Relaxed structures from a DFT study of the etch step (*N)SiF3 + HF(g) + NH3(g) → *NH + NH3(g) + SiF4(g) (HF breaking the last Si-N back bond, with NH3 as the proton's relay; once the site has reacted with 2 HF; the site also has a dative bond to *NH2) on amorphous Si3N4 with 4.3 NH2 and 4.3 NH per nm²

They can include metastable forms, forms that only their symmetry keeps from distorting, and reference structures, such as a clean host or a free molecule. Many lattices were held, and may come from another functional. Learned potentials proposed many of the starting structures, and made any amorphous part.

A slab (4 F, 32 H, 46 N and 31 Si atoms), relaxed in r2SCAN+rVV10 with the first 39 atoms held:
113
Lattice="10.7284 0 0 0.5929 10.8538 0 0 0 25" pbc="T T F"
H 2.188 4.547 6
H 5.754 2.33 6.18
H 10.494 4.261 6.169
H 3.997 7.335 6.398
H 6.981 8.052 6.418
H 3.483 2.948 6.589
H 6.258 10.457 6.727
H 5.228 4.859 6.786
Si 1.007 4.577 6.898
H 1.956 8.568 7.009
H 10.335 1.802 7.179
N 3.734 6.919 7.282
Si 5.192 1.868 7.478
N 3.711 2.662 7.536
N 8.811 6.255 7.483
H 2.967 10.382 7.474
N 5.474 0.144 7.553
H 8.732 0.884 7.606
H 11.187 8.916 7.608
N 0.959 6.191 7.706
Si 7.428 7.49 7.714
N 8.138 0.096 7.828
Si 4.791 5.75 7.882
Si 2.231 7.385 7.867
N 10.335 8.554 8.019
N 1.193 3.546 8.275
Si 10.277 6.88 8.401
N 3.258 10.443 8.433
Si 10.619 2.415 8.501
N 6.178 6.616 8.522
Si 6.697 0.455 8.707
N 6.376 2.136 8.839
Si 2.889 3.427 8.774
Si 9.291 9.658 8.783
Si 8.696 4.95 8.914
N 7.897 8.588 8.904
N 9.094 3.269 8.985
N 3.942 4.813 9.137
N 2.371 7.853 9.543
Si 2.25 0.797 9.619
N 0.525 1.129 9.563
Si 3.475 9.261 9.635
N 9.808 5.967 9.782
Si 7.49 3.026 9.852
N 7.282 4.743 9.908
N 4.975 8.634 9.994
Si 6.63 8.924 10.019
N 3.004 2.292 10.057
Si 6.425 6.201 10.221
N 7.104 10.528 10.344
N 9.647 10.502 10.309
Si 3.934 5.089 10.818
N 3.391 10.561 10.809
Si 10.53 0.221 10.891
Si 1.975 7.113 11.082
N 6.976 7.628 11.139
H 0.388 3.671 11.17
N 2.315 5.421 11.157
N 5.031 6.264 11.247
Si 10.068 5.716 11.446
N 7.727 2.404 11.467
Si 8.431 10.295 11.502
N 4.628 3.781 11.619
Si 4.752 7.933 11.621
N 0.961 9.643 11.625
Si 3.625 2.456 11.678
N 10.319 4.023 11.695
N 0.405 7.025 11.755
H 2.021 5.101 12.078
N 3.067 8.004 12.129
N 4.714 1.224 12.221
N 10.474 1.322 12.265
Si 9.351 2.709 12.28
N 8.973 8.822 12.333
Si 4.325 10.678 12.269
Si 10.637 8.524 12.427
H 5.001 4.081 12.513
N 8.78 6.036 12.537
Si 6.404 1.71 12.552
Si 7.92 7.489 12.558
N 5.198 9.254 12.693
N 2.327 2.59 12.83
N 7.321 0.299 12.884
Si 2.125 9.29 12.872
H 6.148 9.436 12.993
H 8.457 5.264 13.109
Si 1.243 1.291 13.21
N 2.902 10.753 13.338
H 8.038 10.716 13.786
N 6.201 2.707 13.928
N 9.011 3.208 13.899
N 0.841 8.739 13.887
F 3.35 4.625 14.015
N 7.049 7.602 14.04
H 6.839 3.461 14.133
H 6.077 7.338 14.116
H 5.292 2.845 14.346
H 9.748 3.758 14.325
Si 2.33 3.389 14.374
H 8.559 2.595 14.563
H 0.942 8.036 14.607
F 1.132 4.394 14.79
N 1.031 1.884 14.854
H 7.553 7.282 14.857
H 10.834 2.189 15.13
H 4.991 9.93 15.051
H 4.611 0.672 15.367
F 3.304 2.805 15.524
H 1.4 1.231 15.57
N 4.969 10.631 15.789
H 3.611 10.78 16.338
H 5.693 10.409 16.464
F 2.068 0.083 16.679

A slab (4 F, 32 H, 46 N and 31 Si atoms), relaxed in r2SCAN+rVV10 with the first 39 atoms held:
113
Lattice="10.7284 0 0 0.5929 10.8538 0 0 0 25" pbc="T T F"
H 2.188 4.547 6
H 5.754 2.33 6.18
H 10.494 4.261 6.169
H 3.997 7.335 6.398
H 6.981 8.052 6.418
H 3.483 2.948 6.589
H 6.258 10.457 6.727
H 5.228 4.859 6.786
Si 1.007 4.577 6.898
H 1.956 8.568 7.009
H 10.335 1.802 7.179
N 3.734 6.919 7.282
Si 5.192 1.868 7.478
N 3.711 2.662 7.536
N 8.811 6.255 7.483
H 2.967 10.382 7.474
N 5.474 0.144 7.553
H 8.732 0.884 7.606
H 11.187 8.916 7.608
N 0.959 6.191 7.706
Si 7.428 7.49 7.714
N 8.138 0.096 7.828
Si 4.791 5.75 7.882
Si 2.231 7.385 7.867
N 10.335 8.554 8.019
N 1.193 3.546 8.275
Si 10.277 6.88 8.401
N 3.258 10.443 8.433
Si 10.619 2.415 8.501
N 6.178 6.616 8.522
Si 6.697 0.455 8.707
N 6.376 2.136 8.839
Si 2.889 3.427 8.774
Si 9.291 9.658 8.783
Si 8.696 4.95 8.914
N 7.897 8.588 8.904
N 9.094 3.269 8.985
N 3.942 4.813 9.137
N 2.371 7.853 9.543
Si 2.248 0.794 9.621
N 0.523 1.116 9.554
Si 3.486 9.257 9.633
Si 7.494 3.027 9.841
N 9.815 5.96 9.78
N 7.276 4.735 9.889
N 4.979 8.632 10.017
Si 6.644 8.911 10.043
N 2.991 2.293 10.066
Si 6.444 6.201 10.217
N 7.101 10.527 10.345
N 9.637 10.488 10.324
Si 3.932 5.108 10.814
N 3.397 10.56 10.818
Si 10.521 0.217 10.882
N 2.305 5.427 11.147
Si 1.948 7.113 11.079
N 7.054 7.589 11.095
H 0.409 3.681 11.184
N 5.044 6.269 11.249
Si 10.047 5.713 11.442
N 7.744 2.418 11.455
Si 8.413 10.312 11.529
N 4.606 3.8 11.618
Si 4.728 7.921 11.629
N 0.955 9.649 11.64
Si 3.634 2.464 11.678
N 10.338 4.028 11.709
N 11.107 7.034 11.768
H 2.002 5.097 12.06
N 3.049 7.979 12.138
N 4.729 1.247 12.226
N 10.496 1.331 12.243
Si 4.378 10.681 12.249
Si 9.357 2.713 12.273
N 8.944 8.843 12.394
Si 6.43 1.736 12.549
H 5.058 4.063 12.486
N 8.723 5.989 12.49
Si 10.614 8.538 12.451
Si 7.915 7.476 12.569
N 5.269 9.267 12.598
N 7.386 0.371 12.908
N 2.339 2.583 12.86
Si 2.133 9.281 12.859
Si 1.247 1.275 13.187
H 8.601 5.325 13.245
N 2.931 10.74 13.352
H 5.776 9.17 13.468
H 7.848 10.693 13.764
N 6.196 2.814 13.853
N 9.03 3.169 13.908
N 0.856 8.742 13.902
N 7.072 7.5 14.046
H 6.862 3.526 14.105
F 3.366 4.626 14.066
H 5.339 2.846 14.382
Si 2.322 3.417 14.366
H 9.74 3.734 14.357
H 6.495 6.739 14.368
H 8.535 2.563 14.547
H 0.955 7.988 14.57
H 7.12 8.27 14.703
N 0.949 1.843 14.833
F 1.104 4.386 14.774
H 10.723 2.124 15.03
H 3.944 10.693 15.151
F 6.837 10.051 15.382
H 1.273 1.218 15.562
F 3.173 2.834 15.617
H 5.871 10.394 15.638
N 4.576 10.812 15.955
H 3.961 0.944 16.203
H 4.21 10.278 16.735

A slab (29 H, 45 N and 30 Si atoms), relaxed in r2SCAN+rVV10 with the first 39 atoms held:
104
Lattice="10.7284 0 0 0.5929 10.8538 0 0 0 25" pbc="T T F"
H 2.188 4.547 6
H 5.754 2.33 6.18
H 10.494 4.261 6.169
H 3.997 7.335 6.398
H 6.981 8.052 6.418
H 3.483 2.948 6.589
H 6.258 10.457 6.727
H 5.228 4.859 6.786
Si 1.007 4.577 6.898
H 1.956 8.568 7.009
H 10.335 1.802 7.179
N 3.734 6.919 7.282
Si 5.192 1.868 7.478
N 3.711 2.662 7.536
N 8.811 6.255 7.483
H 2.967 10.382 7.474
N 5.474 0.144 7.553
H 8.732 0.884 7.606
H 11.187 8.916 7.608
N 0.959 6.191 7.706
Si 7.428 7.49 7.714
N 8.138 0.096 7.828
Si 4.791 5.75 7.882
Si 2.231 7.385 7.867
N 10.335 8.554 8.019
N 1.193 3.546 8.275
Si 10.277 6.88 8.401
N 3.258 10.443 8.433
Si 10.619 2.415 8.501
N 6.178 6.616 8.522
Si 6.697 0.455 8.707
N 6.376 2.136 8.839
Si 2.889 3.427 8.774
Si 9.291 9.658 8.783
Si 8.696 4.95 8.914
N 7.897 8.588 8.904
N 9.094 3.269 8.985
N 3.942 4.813 9.137
N 2.371 7.853 9.543
Si 2.244 0.796 9.624
N 0.521 1.14 9.58
Si 3.476 9.265 9.64
Si 7.485 3.027 9.848
N 9.811 5.964 9.787
N 7.28 4.744 9.906
N 3.024 2.284 10.031
N 4.974 8.633 9.998
Si 6.628 8.923 10.015
Si 6.423 6.203 10.22
N 7.102 10.527 10.34
N 9.649 10.492 10.312
Si 3.924 5.097 10.817
N 3.374 10.557 10.819
Si 10.521 0.232 10.915
H 0.254 3.666 10.998
Si 1.973 7.141 11.086
N 6.975 7.628 11.135
N 2.308 5.444 11.166
N 5.029 6.261 11.239
N 7.699 2.407 11.464
Si 10.065 5.721 11.454
Si 8.428 10.281 11.499
Si 4.772 7.933 11.634
N 0.954 9.645 11.645
Si 3.589 2.419 11.674
N 4.532 3.792 11.677
N 10.322 4.014 11.691
N 0.405 7.031 11.767
H 2.034 5.181 12.11
N 3.075 8.009 12.149
N 4.689 1.215 12.221
N 10.421 1.308 12.29
Si 9.324 2.701 12.286
N 8.957 8.814 12.344
Si 4.298 10.668 12.295
Si 10.625 8.526 12.44
Si 6.377 1.698 12.53
H 1.667 3.33 12.535
H 4.99 4.054 12.54
N 8.792 6.03 12.558
Si 7.905 7.466 12.57
N 5.225 9.263 12.693
N 2.243 2.518 12.756
H 6.189 9.563 12.813
N 7.253 0.261 12.87
Si 2.122 9.299 12.891
H 8.502 5.243 13.135
Si 1.19 1.283 13.317
N 2.9 10.75 13.375
H 8.096 10.784 13.789
N 6.18 2.712 13.899
N 8.952 3.228 13.889
N 0.831 8.736 13.906
N 6.958 7.373 13.99
H 6.725 3.543 14.068
H 6.21 8.011 14.217
H 8.352 2.617 14.431
H 5.286 2.719 14.366
H 9.819 3.33 14.415
H 0.932 8.008 14.601
H 7.384 6.974 14.813
N 0.605 1.651 14.893
H 10.537 1.094 15.179
H 1.31 1.596 15.619
